Relaxed structures: P63/m Si3N4(11-20) on P42/mnm GeO2(100)

1 cell of Si3N4(11-20) on 3 of GeO2(100), with [0001] along [001]; the film is strained by +0.3% and −0.9% in the plane and +0.2% along its normal. The learned potential PET-MAD placed the film on the substrate, for up to three pairs of terminations. DFT then relaxed up to 6 Å on each side of the interface, with the rest of the substrate held and the rest of the film rigid, and the same atoms of each slab alone.

The strained slab of P63/m Si3N4(11-20) alone (40 N and 30 Si atoms), relaxed in r2SCAN+rVV10:
70
Lattice="2.8753 0 0 0 13.1987 0 0 0 33.6" pbc="T T F"
N 0.002 11.477 6.783
Si 1.44 11.052 7.365
N 1.44 9.153 7.671
N 1.439 4.918 8.107
Si 0.002 8.4 8.105
Si 0.002 5.265 8.773
N 0.002 7.131 9.152
N 1.439 11.441 9.224
Si 1.438 12.854 10.054
N 0.001 0.54 10.297
Si 1.439 10.35 10.512
N 0.001 4.787 10.566
N 0.002 9.431 10.632
Si 0.003 7.646 10.751
Si 1.439 4.355 11.352
Si 0.001 1.688 11.644
N 1.439 2.589 11.6
N 1.44 7.316 11.627
N 1.438 11.652 11.828
Si 0.001 12.071 12.784
N 0.001 0.564 12.991
N 1.439 4.949 13.007
Si 1.442 6.659 13.2
N 0.004 7.163 14.016
N 2.875 11.308 14.349
N 2.873 2.948 14.39
Si 1.435 3.902 14.362
Si 2.874 1.225 14.58
Si 1.438 10.86 15.197
N 1.437 0.772 15.426
Si 0 8.182 15.416
N 1.438 9.138 15.394
N 1.436 4.925 15.759
Si 2.873 5.426 16.576
N 2.874 7.141 16.795
N 1.438 11.543 16.788
Si 1.442 0.06 17.006
N 0.004 0.564 17.821
N 2.875 4.709 18.155
N 2.873 9.547 18.195
Si 1.435 10.501 18.168
Si 2.874 7.824 18.385
Si 1.438 4.261 19.003
Si 0 1.583 19.221
N 1.438 2.539 19.199
N 1.437 7.372 19.232
N 1.436 11.525 19.564
Si 2.873 12.026 20.382
N 2.874 0.542 20.601
N 1.438 4.944 20.593
Si 1.438 6.626 20.789
N 0.001 7.042 21.754
Si 1.437 3.821 21.934
N 2.875 2.916 22.003
N 2.873 11.388 21.965
Si 2.873 1.155 22.233
Si 1.436 11.04 22.817
N 1.437 9.268 22.918
N 1.436 0.73 23.04
Si 2.875 8.354 23.042
N 1.435 4.971 23.282
Si 2.873 5.863 23.488
N 2.869 7.272 24.337
N 1.431 11.564 24.421
Si 1.434 0.207 24.793
N 2.872 0.53 25.485
Si 1.431 10.306 25.486
N 2.869 9.551 25.901
Si 2.869 7.618 26.184
N 1.431 7.208 26.775

The interface (24 Ge, 40 N, 48 O and 30 Si atoms), relaxed in r2SCAN+rVV10:
142
Lattice="2.8753 0 0 0 13.1987 0 0 0 53.76" pbc="T T F"
O 2.874 1.603 7.401
O 2.874 6.002 7.401
O 2.874 10.402 7.401
Ge 1.437 2.125 8.374
Ge 1.437 6.524 8.374
Ge 1.437 10.924 8.374
O 0 3.203 9.144
O 0 7.603 9.144
O 0 12.002 9.144
O 1.438 0.923 9.758
O 1.438 5.323 9.758
O 1.438 9.722 9.758
Ge 0 0.002 10.572
Ge 0 4.402 10.572
Ge 0 8.802 10.572
O 1.438 3.545 11.417
O 1.438 7.944 11.417
O 1.438 12.344 11.417
O 0 1.345 11.924
O 0 5.744 11.924
O 0 10.144 11.924
Ge 1.438 2.2 12.775
Ge 1.438 6.599 12.775
Ge 1.438 10.999 12.775
O 0 3.055 13.631
O 0 7.455 13.631
O 0 11.855 13.631
O 1.438 0.856 14.119
O 1.438 5.255 14.119
O 1.438 9.655 14.119
Ge 0 0 14.975
Ge 0 4.4 14.975
Ge 0 8.799 14.975
O 1.438 3.544 15.831
O 1.438 7.943 15.831
O 1.438 12.343 15.831
O 0 1.344 16.319
O 0 5.744 16.319
O 0 10.143 16.319
Ge 1.438 2.2 17.175
Ge 1.438 6.599 17.175
Ge 1.438 10.999 17.175
O 0 3.055 18.03
O 0 7.455 18.03
O 0 11.855 18.03
O 1.438 0.856 18.519
O 1.438 5.255 18.519
O 1.438 9.655 18.519
Ge 0 0 19.374
Ge 0 4.4 19.374
Ge 0 8.799 19.374
O 1.438 3.538 20.235
O 1.437 7.94 20.241
O 1.438 12.323 20.227
O 0.001 5.723 20.749
O 0.001 10.117 20.775
O 2.874 1.276 20.858
Ge 1.437 2.277 21.582
Ge 1.438 6.581 21.6
Ge 1.438 10.994 21.56
O 0 7.524 22.436
O 0.001 11.944 22.414
O 2.874 3.047 22.531
O 1.44 5.385 23.027
O 1.437 9.814 23.102
O 1.44 0.891 23.486
Ge 2.873 8.769 23.776
Ge 0.002 13.097 23.78
Ge 0.002 4.349 23.893
O 1.435 8.008 24.846
O 1.439 3.841 24.85
O 2.861 12.14 25.169
N 2.87 9.726 26.239
Si 1.433 8.784 26.412
Si 2.869 11.443 26.663
N 1.431 11.815 27.449
N 1.432 7.732 27.693
Si 2.87 7.193 28.573
N 1.431 1.123 28.729
N 2.871 5.528 28.755
Si 1.431 12.658 29.037
N 2.868 12.08 29.792
Si 1.431 2.168 30.1
N 2.869 8.046 30.079
N 2.869 3.112 30.16
Si 2.87 4.827 30.326
Si 1.431 8.437 30.964
N 1.433 5.302 31.191
N 1.431 10.147 31.191
Si 2.868 11.097 31.217
N 1.431 1.155 31.537
Si 2.868 0.669 32.345
N 1.431 7.739 32.544
N 2.868 12.146 32.574
Si 1.434 6.021 32.773
N 2.872 5.517 33.588
N 2.867 1.372 33.922
Si 1.427 8.778 33.935
N 2.865 9.732 33.962
Si 2.867 11.455 34.152
Si 1.43 1.82 34.77
N 1.43 3.542 34.966
Si 2.868 4.498 34.989
N 1.429 11.908 34.999
N 1.428 7.755 35.331
Si 2.866 7.254 36.149
N 1.43 1.137 36.361
N 2.866 5.539 36.368
Si 1.434 12.62 36.578
N 2.872 12.116 37.393
Si 1.427 2.179 37.74
N 2.867 7.971 37.727
N 2.865 3.133 37.767
Si 2.867 4.856 37.958
Si 1.43 8.419 38.575
N 1.429 5.308 38.804
N 1.43 10.141 38.772
Si 2.868 11.097 38.794
N 1.428 1.155 39.136
Si 2.866 0.654 39.954
N 1.43 7.736 40.166
N 2.866 12.139 40.173
Si 1.43 6.01 40.387
N 2.867 5.534 41.186
N 2.865 1.378 41.511
Si 1.429 8.797 41.517
N 2.867 9.738 41.536
Si 2.866 11.456 41.768
Si 1.428 1.836 42.388
N 1.43 3.555 42.525
Si 2.867 4.496 42.631
N 1.428 11.833 42.634
N 1.427 7.835 42.972
Si 2.864 7.141 43.66
N 1.422 1.15 43.935
N 2.868 5.53 43.98
Si 1.426 12.703 44.162
N 2.863 12.14 45.006
N 2.866 8.077 45.281
Si 1.429 8.81 45.675
N 1.426 10.246 46.499
Si 2.863 11.351 46.512

The strained slab of P63/m Si3N4(11-20) alone (40 N and 30 Si atoms), relaxed in r2SCAN+rVV10:
70
Lattice="2.8753 0 0 0 13.1987 0 0 0 33.6" pbc="T T F"
Si 1.434 8.573 6.627
N 2.872 9.663 6.715
Si 2.872 11.09 7.555
N 1.434 11.866 7.874
N 1.433 7.791 8.15
Si 2.871 7.238 8.993
N 1.433 1.209 9.169
N 2.872 5.569 9.201
Si 1.432 12.782 9.496
N 2.87 12.09 10.18
Si 1.433 2.235 10.544
N 2.87 8.08 10.522
N 2.871 3.171 10.633
Si 2.872 4.89 10.771
Si 1.433 8.465 11.397
N 1.435 5.359 11.633
N 1.432 10.187 11.614
Si 2.87 11.127 11.654
N 1.432 1.177 11.96
Si 2.87 0.714 12.783
N 1.433 7.788 12.985
N 2.87 12.188 13
Si 1.436 6.069 13.209
N 2.874 5.565 14.024
N 2.869 1.42 14.358
Si 1.429 8.826 14.371
N 2.867 9.781 14.398
Si 2.869 11.503 14.588
Si 1.432 1.868 15.206
N 1.432 3.59 15.403
Si 2.87 4.546 15.425
N 1.432 11.956 15.435
N 1.43 7.803 15.767
Si 2.868 7.302 16.585
N 1.432 1.185 16.797
N 2.869 5.587 16.804
Si 1.436 12.669 17.015
N 2.874 12.164 17.83
Si 1.429 2.227 18.176
N 2.867 3.181 18.204
N 2.869 8.019 18.163
Si 2.869 4.904 18.394
Si 1.432 8.467 19.011
N 1.432 5.356 19.241
N 1.432 10.189 19.208
Si 2.87 11.145 19.23
N 1.43 1.204 19.573
Si 2.868 0.702 20.39
N 1.432 7.784 20.602
N 2.869 12.187 20.61
Si 1.432 6.059 20.823
N 2.869 5.582 21.622
N 2.867 1.426 21.947
Si 1.431 8.845 21.954
N 2.869 9.786 21.972
Si 2.868 11.505 22.204
Si 1.43 1.884 22.824
N 1.432 3.604 22.962
Si 2.869 4.544 23.067
N 1.431 11.881 23.07
N 1.429 7.883 23.408
Si 2.866 7.189 24.096
N 1.424 1.198 24.371
N 2.87 5.579 24.416
Si 1.428 12.751 24.599
N 2.865 12.188 25.442
N 2.868 8.125 25.717
Si 1.431 8.858 26.111
N 1.428 10.294 26.936
Si 2.865 11.399 26.948
